Relaxed structures from a DFT study of interstitial H at the Si core of the basal 90° Shockley partial in SiC (P63mc)

They can include metastable forms and reference structures, such as a clean host or a free molecule. Learned potentials proposed many of the starting structures, and made any amorphous part.

The defect in the dipole's cell (C448HSi448, charge -1), relaxed in r2SCAN:
897
Lattice="19.5304 -20.1947 -1.4829 17.7455 20.1947 1.5496 0 0 12.3107" pbc="T T T"
C 7.014 -2.982 -0.083
Si 5.337 -2.255 -0.099
C 19.115 -17.969 -0.011
Si 20.909 -17.344 -0.02
C 15.695 -15.425 0.008
C 20.99 -15.45 -0.001
Si 17.466 -14.802 0.007
Si 22.781 -14.824 0.001
C 17.503 -12.908 0.021
C 22.818 -12.918 0.023
Si 15.737 -12.279 0.025
Si 21.044 -12.284 0.024
Si 26.391 -12.308 0.044
C 10.429 -10.423 0.028
C 15.737 -10.398 0.037
C 21.054 -10.389 0.038
C 26.401 -10.391 0.047
Si 13.962 -9.784 0.038
Si 19.273 -9.759 0.04
Si 24.621 -9.741 0.044
C 8.648 -7.958 0.005
Si 10.42 -7.363 0.038
C 31.819 -5.314 0.041
Si 6.936 -4.856 -0.032
Si 28.184 -4.559 0.042
C 33.752 -2.813 0.018
C 28.178 -2.587 0.024
Si 31.984 -2.146 0.018
C 13.94 -7.904 0.051
C 19.249 -7.863 0.054
C 24.617 -7.825 0.053
C 29.974 -7.818 0.052
Si 15.694 -7.261 0.058
Si 21.021 -7.228 0.055
Si 26.401 -7.166 0.054
C 10.411 -5.512 0.06
C 15.641 -5.377 0.077
C 20.964 -5.338 0.068
C 26.385 -5.247 0.06
Si 12.137 -4.822 0.081
Si 17.388 -4.728 0.076
Si 22.735 -4.689 0.068
C 12.081 -2.936 0.125
C 17.269 -2.836 0.093
C 22.611 -2.798 0.079
Si 15.475 -2.219 0.11
Si 20.785 -2.186 0.083
Si 26.215 -2.065 0.088
C 15.243 -0.334 0.135
C 20.554 -0.304 0.088
Si 18.755 0.322 0.096
Si 24.028 0.363 0.119
Si 10.319 -2.41 0.153
C 25.813 -0.222 0.185
Si 13.42 0.279 0.187
C 9.895 -0.576 0.449
C 8.309 -0.56 1.101
Si 7.891 -2.394 1.442
C 2.94 -0.318 1.426
C 29.622 -0.181 1.446
Si 4.764 0.293 1.373
C 4.944 2.185 1.436
Si 6.781 2.77 1.44
Si 18.249 -17.334 1.53
C 23.662 -15.469 1.536
C 18.334 -15.441 1.543
Si 14.832 -14.783 1.549
Si 20.114 -14.812 1.542
Si 7.767 -7.356 1.538
C 7.78 -5.499 1.522
C 4.442 -2.878 1.452
Si 2.719 -2.215 1.46
Si 29.207 -2.033 1.546
C 34.901 -0.291 1.543
Si 36.697 0.333 1.533
Si 31.412 0.385 1.51
C 31.594 2.275 1.544
Si 33.365 2.88 1.546
C 6.823 4.679 1.494
C 12.207 9.782 1.55
Si 10.43 10.447 1.542
C 15.802 12.31 1.535
C 21.101 12.281 1.535
Si 17.586 12.931 1.532
Si 22.873 12.883 1.536
Si 12.244 12.981 1.534
C 17.649 14.824 1.514
C 22.911 14.76 1.514
Si 14.106 15.487 1.517
Si 19.439 15.451 1.507
C 19.563 17.348 1.479
Si 17.819 17.996 1.487
C 14.858 -12.898 1.561
C 20.154 -12.912 1.559
C 25.491 -12.941 1.576
Si 13.091 -12.28 1.563
Si 18.385 -12.283 1.562
Si 23.715 -12.29 1.567
C 13.088 -10.411 1.573
C 18.389 -10.394 1.576
C 23.727 -10.386 1.579
Si 11.312 -9.814 1.57
Si 16.613 -9.767 1.579
Si 21.943 -9.752 1.58
Si 27.292 -9.739 1.589
C 11.301 -7.951 1.577
C 16.586 -7.877 1.594
C 21.927 -7.849 1.592
C 27.297 -7.812 1.592
Si 13.052 -7.302 1.592
Si 18.35 -7.243 1.596
Si 23.706 -7.205 1.593
Si 29.08 -7.159 1.59
C 13.017 -5.428 1.615
C 18.29 -5.356 1.611
C 23.661 -5.309 1.603
C 29.094 -5.226 1.583
Si 9.542 -4.921 1.601
Si 14.749 -4.754 1.621
Si 20.05 -4.713 1.61
Si 30.927 -4.651 1.577
Si 25.442 -4.639 1.605
C 14.646 -2.861 1.648
C 19.923 -2.821 1.621
C 31.005 -2.753 1.56
C 25.338 -2.748 1.619
Si 18.117 -2.201 1.63
Si 23.473 -2.152 1.62
Si 34.679 -2.184 1.553
C 17.9 -0.316 1.638
C 23.171 -0.28 1.638
Si 21.389 0.336 1.628
C 10.507 2.086 1.644
C 15.929 2.203 1.634
C 21.236 2.23 1.612
C 26.428 2.378 1.61
Si 12.3 2.771 1.64
Si 17.693 2.837 1.618
Si 22.98 2.872 1.607
Si 28.167 3.005 1.558
C 12.235 4.675 1.598
C 17.609 4.727 1.595
C 22.916 4.758 1.588
C 28.179 4.86 1.561
Si 8.628 5.292 1.559
Si 14.019 5.334 1.594
Si 19.376 5.364 1.589
Si 24.665 5.419 1.582
Si 29.948 5.441 1.562
C 8.638 7.224 1.553
C 13.991 7.242 1.573
C 19.337 7.257 1.573
C 24.642 7.293 1.572
C 29.955 7.314 1.572
Si 12.204 7.869 1.566
Si 17.558 7.88 1.571
Si 22.869 7.888 1.571
Si 28.179 7.911 1.572
C 17.551 9.771 1.554
C 22.857 9.762 1.559
Si 15.777 10.409 1.551
Si 21.09 10.393 1.553
Si 26.397 10.372 1.565
C 9.558 -3.09 1.664
Si 12.864 -2.261 1.673
Si 16.094 0.309 1.662
C 12.571 -0.378 1.754
Si 26.599 0.521 1.788
Si 10.702 0.185 1.887
Si 7.494 0.207 2.749
C 5.625 -0.36 2.882
Si 6.937 -4.856 3.046
C 7.014 -2.982 2.994
Si 5.337 -2.255 2.978
Si 2.082 0.321 2.975
Si 28.78 0.531 2.985
C 7.687 2.106 2.969
C 2.25 2.214 2.995
Si 4.061 2.828 2.984
Si 5.934 5.337 3.035
C 20.293 14.805 3.05
Si 22.073 15.419 3.044
C 16.906 17.362 3.032
C 19.113 -17.97 3.064
Si 20.908 -17.345 3.056
C 15.693 -15.427 3.085
C 20.99 -15.45 3.076
Si 17.465 -14.803 3.085
Si 22.781 -14.824 3.078
C 17.502 -12.909 3.099
C 22.818 -12.919 3.101
Si 15.736 -12.28 3.102
Si 21.044 -12.285 3.101
Si 26.391 -12.308 3.121
C 10.428 -10.424 3.106
C 15.736 -10.399 3.115
C 21.053 -10.39 3.115
C 26.401 -10.391 3.125
Si 13.962 -9.784 3.115
Si 19.273 -9.759 3.118
Si 24.62 -9.742 3.121
C 8.648 -7.958 3.083
C 13.94 -7.904 3.129
C 19.248 -7.864 3.132
C 24.616 -7.827 3.131
C 29.973 -7.817 3.13
Si 10.42 -7.363 3.115
Si 15.694 -7.261 3.135
Si 21.02 -7.229 3.133
Si 26.4 -7.168 3.132
C 10.411 -5.512 3.138
C 20.962 -5.339 3.146
C 26.382 -5.252 3.138
C 31.815 -5.313 3.117
Si 22.733 -4.69 3.145
Si 28.177 -4.557 3.121
C 33.742 -2.809 3.094
C 28.163 -2.585 3.106
Si 31.967 -2.144 3.094
C 32.234 -0.26 3.061
Si 34.035 0.349 3.072
C 34.212 2.239 3.083
C 23.848 2.259 3.149
C 29.002 2.387 3.087
Si 9.544 2.695 3.136
Si 20.347 2.851 3.149
Si 30.761 2.93 3.088
Si 25.56 2.958 3.145
C 9.528 4.629 3.115
C 14.932 4.712 3.138
C 20.27 4.738 3.131
C 25.541 4.825 3.122
C 30.813 4.809 3.098
Si 11.32 5.3 3.128
Si 16.707 5.354 3.131
Si 22.028 5.378 3.126
Si 27.3 5.451 3.107
C 11.311 7.224 3.107
C 16.67 7.253 3.112
C 21.994 7.265 3.112
C 27.295 7.317 3.11
Si 9.532 7.872 3.092
Si 14.884 7.875 3.109
Si 20.219 7.881 3.109
Si 25.52 7.902 3.111
C 9.538 9.795 3.081
C 14.882 9.774 3.092
C 20.207 9.766 3.094
C 25.511 9.766 3.104
Si 13.105 10.421 3.087
Si 18.439 10.403 3.09
Si 23.739 10.379 3.096
C 13.129 12.332 3.075
C 18.459 12.298 3.073
C 23.74 12.254 3.079
Si 14.922 12.947 3.072
Si 20.236 12.916 3.07
C 14.981 14.842 3.058
Si 16.783 15.466 3.051
C 15.641 -5.377 3.155
Si 12.137 -4.822 3.158
Si 17.389 -4.728 3.154
C 12.082 -2.936 3.203
C 17.27 -2.835 3.171
C 22.604 -2.801 3.156
Si 10.319 -2.41 3.231
Si 15.476 -2.219 3.188
Si 20.78 -2.185 3.16
Si 26.196 -2.063 3.162
C 15.244 -0.334 3.213
C 20.537 -0.304 3.163
C 25.735 -0.233 3.237
Si 18.747 0.322 3.173
Si 23.984 0.362 3.188
C 13.239 2.172 3.19
C 18.592 2.216 3.159
Si 15.014 2.819 3.17
Si 13.421 0.279 3.265
C 9.895 -0.575 3.527
C 8.31 -0.56 4.179
Si 4.765 0.293 4.45
C 4.442 -2.878 4.53
Si 7.891 -2.394 4.519
Si 2.72 -2.215 4.537
C 2.941 -0.319 4.503
C 4.944 2.185 4.513
Si 6.781 2.77 4.518
C 18.022 19.891 4.548
Si 18.253 -17.333 4.605
C 23.662 -15.469 4.613
C 18.335 -15.44 4.619
Si 14.833 -14.783 4.627
Si 20.115 -14.811 4.619
C 14.858 -12.897 4.639
C 20.155 -12.912 4.637
Si 13.091 -12.28 4.64
Si 18.385 -12.283 4.639
Si 23.715 -12.29 4.644
Si 11.312 -9.814 4.647
Si 7.768 -7.356 4.616
C 7.78 -5.499 4.599
C 31 -2.754 4.639
Si 34.676 -2.184 4.627
Si 29.199 -2.025 4.631
C 34.893 -0.291 4.607
C 29.611 -0.18 4.574
Si 36.692 0.333 4.603
Si 31.396 0.381 4.6
C 31.59 2.272 4.622
Si 33.36 2.878 4.623
Si 28.156 2.993 4.638
C 6.823 4.679 4.572
C 28.177 4.854 4.641
Si 8.628 5.292 4.636
Si 29.945 5.437 4.64
C 8.638 7.224 4.63
C 29.954 7.311 4.65
Si 12.204 7.869 4.644
Si 17.558 7.879 4.649
Si 22.869 7.888 4.649
C 12.207 9.782 4.628
C 17.551 9.771 4.632
C 22.856 9.762 4.637
Si 10.43 10.447 4.62
Si 15.777 10.409 4.628
Si 21.09 10.393 4.631
Si 26.397 10.371 4.643
C 15.802 12.31 4.612
C 21.101 12.281 4.613
Si 17.586 12.931 4.609
Si 22.873 12.882 4.613
Si 12.243 12.982 4.611
C 17.649 14.824 4.592
C 22.911 14.76 4.591
Si 14.101 15.489 4.594
Si 19.439 15.451 4.585
C 19.562 17.348 4.557
Si 17.819 17.995 4.564
C 25.491 -12.941 4.653
C 13.088 -10.411 4.651
C 18.389 -10.394 4.654
C 23.727 -10.386 4.657
Si 16.613 -9.766 4.656
Si 21.943 -9.752 4.657
Si 27.292 -9.738 4.667
C 11.301 -7.95 4.655
C 16.587 -7.876 4.671
C 21.926 -7.85 4.67
C 27.297 -7.812 4.67
Si 13.052 -7.302 4.669
Si 18.35 -7.242 4.673
Si 23.705 -7.205 4.671
Si 29.079 -7.157 4.668
C 13.017 -5.427 4.693
C 18.29 -5.355 4.689
C 23.659 -5.311 4.681
C 29.091 -5.224 4.662
Si 9.542 -4.921 4.678
Si 14.75 -4.754 4.698
Si 20.05 -4.712 4.688
Si 25.439 -4.641 4.681
Si 30.924 -4.649 4.654
C 9.558 -3.09 4.741
C 14.647 -2.861 4.726
C 19.923 -2.82 4.701
C 25.329 -2.753 4.692
Si 18.117 -2.2 4.71
Si 23.464 -2.15 4.696
C 17.901 -0.316 4.719
C 23.135 -0.283 4.708
Si 16.095 0.309 4.742
Si 21.371 0.336 4.703
C 10.508 2.086 4.722
C 15.929 2.203 4.713
C 21.23 2.23 4.69
C 26.413 2.381 4.678
Si 12.301 2.771 4.717
Si 17.693 2.837 4.697
Si 22.974 2.874 4.685
C 12.235 4.675 4.675
C 17.61 4.727 4.674
C 22.914 4.76 4.667
Si 14.019 5.334 4.672
Si 19.377 5.364 4.668
Si 24.663 5.42 4.662
C 13.991 7.242 4.651
C 19.337 7.257 4.651
C 24.641 7.294 4.652
Si 28.179 7.909 4.65
Si 12.865 -2.261 4.751
C 12.572 -0.378 4.832
Si 26.576 0.505 4.772
Si 10.703 0.185 4.965
Si 7.494 0.207 5.827
C 5.624 -0.36 5.959
C 7.687 2.106 6.047
C 19.115 -17.968 6.141
Si 20.909 -17.344 6.133
Si 6.936 -4.856 6.123
C 7.014 -2.982 6.072
Si 5.337 -2.255 6.056
C 32.263 -0.264 6.129
Si 2.081 0.321 6.051
Si 34.05 0.348 6.144
Si 28.735 0.521 6.138
C 2.249 2.214 6.072
Si 4.061 2.828 6.061
Si 5.934 5.337 6.113
Si 14.922 12.947 6.148
Si 20.236 12.916 6.148
C 14.98 14.842 6.134
C 20.293 14.805 6.127
Si 22.073 15.419 6.122
Si 16.782 15.466 6.128
C 16.903 17.363 6.108
C 15.699 -15.422 6.162
C 20.991 -15.449 6.154
Si 17.469 -14.8 6.161
Si 22.781 -14.824 6.156
C 17.504 -12.907 6.176
C 22.819 -12.918 6.178
Si 15.739 -12.277 6.178
Si 21.045 -12.284 6.178
Si 26.391 -12.308 6.199
C 10.429 -10.423 6.183
C 15.737 -10.397 6.192
C 21.053 -10.389 6.193
C 26.401 -10.391 6.203
Si 13.962 -9.783 6.192
Si 19.273 -9.759 6.195
Si 24.621 -9.741 6.199
C 8.648 -7.958 6.161
C 13.94 -7.903 6.206
C 19.249 -7.863 6.21
C 24.616 -7.825 6.208
C 29.974 -7.817 6.207
Si 10.42 -7.362 6.193
Si 15.695 -7.261 6.213
Si 21.021 -7.228 6.211
Si 26.4 -7.166 6.21
C 10.411 -5.512 6.215
C 15.641 -5.377 6.233
C 20.963 -5.338 6.224
C 31.817 -5.313 6.194
C 26.383 -5.248 6.216
Si 12.137 -4.822 6.236
Si 17.389 -4.728 6.232
Si 22.733 -4.689 6.224
Si 28.178 -4.552 6.2
C 17.27 -2.835 6.25
C 22.606 -2.799 6.237
C 33.746 -2.811 6.171
C 28.166 -2.576 6.189
Si 20.781 -2.184 6.241
Si 26.193 -2.057 6.224
Si 31.974 -2.146 6.168
C 25.692 -0.239 6.241
Si 23.966 0.363 6.241
C 18.592 2.216 6.239
C 34.218 2.24 6.157
C 23.846 2.259 6.224
C 29.003 2.383 6.167
Si 9.544 2.695 6.214
Si 15.014 2.819 6.248
Si 20.347 2.85 6.229
Si 30.76 2.927 6.163
Si 25.562 2.953 6.214
C 9.528 4.629 6.193
C 14.932 4.712 6.216
C 20.27 4.738 6.21
C 25.542 4.822 6.202
C 30.814 4.808 6.177
Si 11.32 5.3 6.205
Si 16.707 5.354 6.209
Si 22.028 5.378 6.205
Si 27.301 5.449 6.185
C 11.311 7.224 6.184
C 16.669 7.253 6.19
C 21.994 7.265 6.19
C 27.295 7.316 6.188
Si 9.532 7.872 6.17
Si 14.884 7.875 6.187
Si 20.219 7.881 6.188
Si 25.52 7.901 6.19
C 9.538 9.795 6.159
C 14.882 9.774 6.17
C 20.207 9.765 6.172
C 25.511 9.765 6.183
Si 13.105 10.421 6.164
Si 18.439 10.403 6.168
Si 23.739 10.379 6.174
C 13.128 12.332 6.151
C 18.46 12.298 6.151
C 23.74 12.254 6.157
C 12.082 -2.936 6.281
Si 10.319 -2.41 6.308
Si 15.476 -2.219 6.266
C 15.245 -0.334 6.292
C 20.542 -0.303 6.251
Si 13.421 0.279 6.343
Si 18.749 0.322 6.256
C 13.24 2.172 6.268
C 9.895 -0.576 6.605
C 8.309 -0.56 7.256
Si 4.764 0.293 7.527
C 4.442 -2.877 7.607
Si 7.891 -2.394 7.597
Si 2.719 -2.214 7.615
C 2.939 -0.318 7.58
C 29.698 -0.182 7.642
C 4.943 2.185 7.591
Si 6.781 2.77 7.595
C 6.823 4.679 7.65
C 19.562 17.348 7.633
Si 17.818 17.996 7.64
C 18.019 19.892 7.621
Si 18.258 -17.331 7.684
C 23.662 -15.469 7.691
C 18.338 -15.438 7.698
Si 14.844 -14.772 7.704
Si 20.117 -14.81 7.697
C 14.863 -12.891 7.716
C 20.156 -12.911 7.714
C 25.491 -12.941 7.731
Si 13.093 -12.277 7.717
Si 18.386 -12.282 7.717
Si 23.715 -12.29 7.722
C 13.089 -10.409 7.728
C 18.39 -10.393 7.732
C 23.727 -10.385 7.735
Si 11.313 -9.813 7.724
Si 16.614 -9.766 7.734
Si 21.943 -9.751 7.735
Si 27.292 -9.737 7.745
C 11.301 -7.95 7.733
C 16.587 -7.876 7.749
C 21.927 -7.848 7.747
C 27.297 -7.81 7.747
Si 7.767 -7.356 7.693
Si 13.052 -7.302 7.747
Si 23.707 -7.203 7.749
Si 29.08 -7.157 7.745
C 7.78 -5.499 7.677
C 29.095 -5.223 7.739
Si 30.93 -4.65 7.732
C 31.012 -2.755 7.717
Si 34.681 -2.184 7.704
Si 29.218 -2.024 7.714
C 34.903 -0.291 7.683
Si 36.698 0.334 7.68
Si 31.465 0.384 7.667
Si 26.584 0.493 7.694
C 31.608 2.278 7.698
C 26.434 2.368 7.75
Si 33.375 2.883 7.699
Si 28.171 2.996 7.708
C 22.916 4.758 7.746
C 28.181 4.855 7.723
Si 8.628 5.292 7.714
Si 14.019 5.334 7.75
Si 19.377 5.364 7.746
Si 24.665 5.416 7.741
Si 29.949 5.442 7.717
C 8.638 7.224 7.708
C 13.991 7.242 7.728
C 19.337 7.257 7.729
C 24.642 7.292 7.731
C 29.955 7.314 7.727
Si 12.204 7.869 7.721
Si 17.558 7.879 7.726
Si 22.87 7.887 7.727
Si 28.179 7.911 7.727
C 12.206 9.783 7.705
C 17.551 9.771 7.71
C 22.857 9.761 7.714
Si 10.43 10.447 7.698
Si 15.777 10.409 7.706
Si 21.09 10.393 7.708
Si 26.397 10.372 7.721
C 15.802 12.31 7.689
C 21.101 12.28 7.69
Si 17.586 12.931 7.686
Si 22.873 12.882 7.691
Si 12.243 12.982 7.688
C 17.649 14.824 7.669
C 22.911 14.76 7.669
Si 14.103 15.488 7.671
Si 19.439 15.451 7.662
Si 18.35 -7.242 7.751
C 13.017 -5.427 7.771
C 18.291 -5.355 7.767
C 23.663 -5.307 7.76
Si 9.542 -4.921 7.756
Si 14.749 -4.754 7.776
Si 20.05 -4.712 7.766
Si 25.444 -4.633 7.759
C 9.558 -3.09 7.819
C 14.647 -2.861 7.804
C 19.924 -2.821 7.78
C 25.34 -2.741 7.772
Si 12.864 -2.261 7.829
Si 18.118 -2.201 7.789
Si 23.474 -2.149 7.775
C 17.903 -0.316 7.8
C 23.171 -0.279 7.797
Si 16.096 0.309 7.821
Si 21.391 0.336 7.79
C 10.507 2.086 7.8
C 15.929 2.203 7.791
C 21.236 2.229 7.77
Si 12.3 2.771 7.795
Si 17.694 2.837 7.776
Si 22.98 2.871 7.763
C 12.235 4.675 7.753
C 17.61 4.727 7.752
C 12.571 -0.378 7.91
Si 10.702 0.185 8.043
Si 7.494 0.207 8.905
C 5.623 -0.36 9.037
C 7.014 -2.982 9.149
Si 5.336 -2.255 9.134
Si 2.082 0.322 9.129
C 7.687 2.106 9.124
C 2.249 2.214 9.15
Si 4.061 2.828 9.139
C 19.116 -17.968 9.221
Si 20.91 -17.344 9.212
C 15.702 -15.42 9.241
C 20.991 -15.449 9.232
Si 17.472 -14.799 9.241
Si 22.781 -14.824 9.234
C 8.648 -7.957 9.238
Si 6.936 -4.856 9.201
C 33.754 -2.813 9.249
Si 31.987 -2.144 9.246
C 32.293 -0.26 9.217
Si 34.07 0.349 9.226
Si 29.084 0.571 9.196
C 34.225 2.242 9.237
C 29.049 2.412 9.244
Si 30.8 2.961 9.241
Si 5.934 5.337 9.19
Si 9.532 7.872 9.247
C 9.538 9.795 9.237
C 14.882 9.774 9.247
C 20.208 9.765 9.25
Si 13.105 10.421 9.242
Si 18.439 10.403 9.246
C 13.129 12.331 9.229
C 18.459 12.298 9.228
C 23.74 12.254 9.235
Si 14.922 12.947 9.226
Si 20.236 12.916 9.225
C 14.982 14.841 9.211
C 20.293 14.805 9.205
Si 22.073 15.419 9.199
Si 16.783 15.465 9.205
C 16.907 17.362 9.185
C 17.505 -12.906 9.254
C 22.819 -12.918 9.256
Si 15.74 -12.276 9.258
Si 21.045 -12.283 9.257
Si 26.391 -12.308 9.277
C 10.429 -10.422 9.261
C 15.737 -10.397 9.27
C 21.054 -10.389 9.271
C 26.401 -10.39 9.28
Si 13.963 -9.783 9.27
Si 19.273 -9.759 9.273
Si 24.621 -9.74 9.277
C 13.94 -7.903 9.284
C 19.249 -7.863 9.287
C 24.617 -7.824 9.286
C 29.975 -7.817 9.285
Si 10.42 -7.362 9.271
Si 15.695 -7.261 9.291
Si 21.022 -7.228 9.289
Si 26.402 -7.164 9.287
C 10.411 -5.512 9.293
C 15.641 -5.377 9.31
C 20.965 -5.338 9.302
C 31.82 -5.315 9.271
C 26.386 -5.244 9.293
Si 12.137 -4.822 9.313
Si 17.389 -4.728 9.31
Si 22.735 -4.687 9.302
Si 28.185 -4.553 9.277
C 17.269 -2.836 9.327
C 22.612 -2.797 9.316
C 28.182 -2.576 9.266
Si 15.476 -2.22 9.343
Si 20.786 -2.185 9.319
Si 26.215 -2.053 9.306
C 20.554 -0.304 9.331
H 27.683 0.245 9.342
Si 18.755 0.322 9.335
Si 24.039 0.364 9.326
C 13.239 2.172 9.346
C 18.595 2.215 9.317
C 23.86 2.256 9.302
Si 9.544 2.695 9.292
Si 15.013 2.819 9.326
Si 20.35 2.849 9.307
Si 25.577 2.937 9.29
C 9.528 4.63 9.271
C 14.931 4.712 9.294
C 20.271 4.737 9.288
C 25.549 4.812 9.279
C 30.828 4.827 9.254
Si 11.32 5.301 9.283
Si 16.707 5.354 9.287
Si 22.029 5.376 9.283
Si 27.301 5.454 9.26
C 11.311 7.224 9.262
C 16.669 7.253 9.268
C 21.994 7.264 9.268
C 27.295 7.318 9.265
Si 14.884 7.875 9.264
Si 20.22 7.88 9.265
Si 25.52 7.902 9.266
C 25.511 9.766 9.26
Si 23.739 10.379 9.251
C 12.081 -2.936 9.358
Si 10.319 -2.41 9.386
C 15.243 -0.334 9.369
C 25.821 -0.211 9.351
Si 13.421 0.279 9.421
C 9.895 -0.576 9.682
C 8.309 -0.56 10.334
Si 4.764 0.293 10.605
C 4.442 -2.877 10.685
Si 7.891 -2.394 10.675
Si 2.719 -2.214 10.693
C 2.939 -0.318 10.658
C 29.757 -0.191 10.728
C 4.943 2.185 10.669
Si 6.781 2.77 10.673
C 6.823 4.679 10.727
C 17.649 14.824 10.747
C 22.911 14.76 10.747
Si 14.106 15.487 10.749
Si 19.439 15.451 10.74
C 19.563 17.348 10.711
Si 17.819 17.996 10.719
C 18.02 19.892 10.701
Si 18.257 -17.331 10.764
C 23.662 -15.469 10.769
C 18.337 -15.439 10.777
Si 14.838 -14.778 10.782
Si 20.116 -14.81 10.775
C 14.86 -12.894 10.794
C 20.156 -12.911 10.792
C 25.491 -12.941 10.809
Si 13.092 -12.277 10.796
Si 18.386 -12.282 10.796
Si 23.715 -12.29 10.8
C 13.088 -10.409 10.806
C 18.39 -10.393 10.81
C 23.727 -10.385 10.812
Si 11.312 -9.813 10.802
Si 16.614 -9.766 10.812
Si 21.944 -9.751 10.813
Si 27.293 -9.738 10.822
C 11.301 -7.95 10.81
C 16.587 -7.876 10.827
C 21.928 -7.848 10.825
C 27.298 -7.81 10.825
Si 7.767 -7.356 10.771
Si 13.052 -7.302 10.825
Si 18.35 -7.243 10.829
Si 23.708 -7.202 10.827
Si 29.082 -7.158 10.822
C 7.78 -5.499 10.754
C 13.017 -5.427 10.848
C 18.291 -5.356 10.845
C 23.665 -5.306 10.837
C 29.098 -5.226 10.816
Si 9.542 -4.921 10.834
Si 20.05 -4.713 10.844
Si 30.934 -4.654 10.809
Si 25.447 -4.632 10.837
C 31.022 -2.76 10.793
Si 34.683 -2.184 10.785
Si 29.236 -2.035 10.783
C 34.907 -0.29 10.77
Si 36.7 0.334 10.763
Si 31.5 0.387 10.77
C 21.242 2.229 10.847
C 31.616 2.282 10.78
C 26.447 2.371 10.834
Si 22.986 2.869 10.84
Si 33.381 2.887 10.781
Si 28.18 3.013 10.79
C 12.235 4.675 10.831
C 17.61 4.727 10.829
C 22.919 4.756 10.823
C 28.184 4.864 10.793
Si 8.628 5.292 10.792
Si 14.018 5.334 10.827
Si 19.377 5.364 10.823
Si 24.667 5.415 10.815
Si 29.952 5.447 10.795
C 8.638 7.224 10.786
C 13.991 7.242 10.806
C 19.337 7.257 10.806
C 24.643 7.291 10.806
C 29.956 7.318 10.805
Si 12.204 7.869 10.799
Si 17.558 7.88 10.804
Si 22.87 7.887 10.804
Si 28.179 7.913 10.804
C 12.207 9.782 10.783
C 17.551 9.771 10.787
C 22.857 9.761 10.792
Si 10.43 10.447 10.775
Si 15.777 10.409 10.783
Si 21.09 10.393 10.786
Si 26.397 10.373 10.798
C 15.802 12.31 10.767
C 21.101 12.28 10.768
Si 17.587 12.931 10.764
Si 22.873 12.883 10.769
Si 12.245 12.98 10.765
Si 14.749 -4.754 10.854
C 9.558 -3.09 10.897
C 14.646 -2.861 10.881
C 19.924 -2.822 10.856
C 25.349 -2.737 10.851
Si 12.864 -2.262 10.906
Si 18.118 -2.202 10.865
Si 23.483 -2.151 10.854
C 17.902 -0.317 10.875
C 23.209 -0.277 10.873
Si 16.095 0.309 10.897
Si 21.409 0.336 10.864
C 10.507 2.086 10.877
C 15.93 2.203 10.868
Si 12.3 2.771 10.873
Si 17.694 2.837 10.853
C 12.571 -0.378 10.987
Si 26.641 0.514 10.99
Si 10.702 0.185 11.12
Si 7.494 0.207 11.982
C 5.624 -0.36 12.115
Si 2.082 0.321 12.208
Si 28.844 0.543 12.162
C 7.687 2.106 12.202
C 2.25 2.214 12.229
Si 4.061 2.828 12.217
C 32.289 -0.264 12.312
Si 34.067 0.348 12.315
C 34.223 2.241 12.319
C 29.018 2.398 12.317
Si 30.776 2.941 12.32
C 9.528 4.63 12.348
C 30.819 4.816 12.33
Si 5.934 5.337 12.268
Si 27.303 5.454 12.338
C 11.311 7.224 12.34
C 16.669 7.253 12.345
C 21.994 7.264 12.345
C 27.295 7.319 12.342
Si 9.532 7.872 12.325
Si 14.884 7.875 12.342
Si 20.22 7.881 12.342
Si 25.52 7.902 12.343
C 9.538 9.795 12.314
C 14.882 9.774 12.325
C 20.208 9.765 12.327
C 25.511 9.766 12.337
Si 13.105 10.421 12.32
Si 18.439 10.403 12.323
Si 23.739 10.38 12.329
C 13.129 12.332 12.307
C 18.459 12.298 12.306
C 23.74 12.254 12.312
Si 14.922 12.946 12.304
Si 20.236 12.916 12.303
C 14.982 14.841 12.29
C 20.293 14.805 12.283
Si 22.073 15.42 12.277
Si 16.784 15.465 12.284
C 16.908 17.362 12.264
C 13.239 2.172 12.423
C 18.595 2.215 12.392
C 23.862 2.256 12.383
Si 9.544 2.695 12.369
Si 15.013 2.819 12.403
Si 20.35 2.849 12.382
Si 25.577 2.948 12.375
C 14.931 4.712 12.371
C 20.271 4.737 12.364
C 25.548 4.818 12.355
Si 11.32 5.301 12.361
Si 16.707 5.354 12.364
Si 22.03 5.377 12.358
C 18.021 19.892 13.782
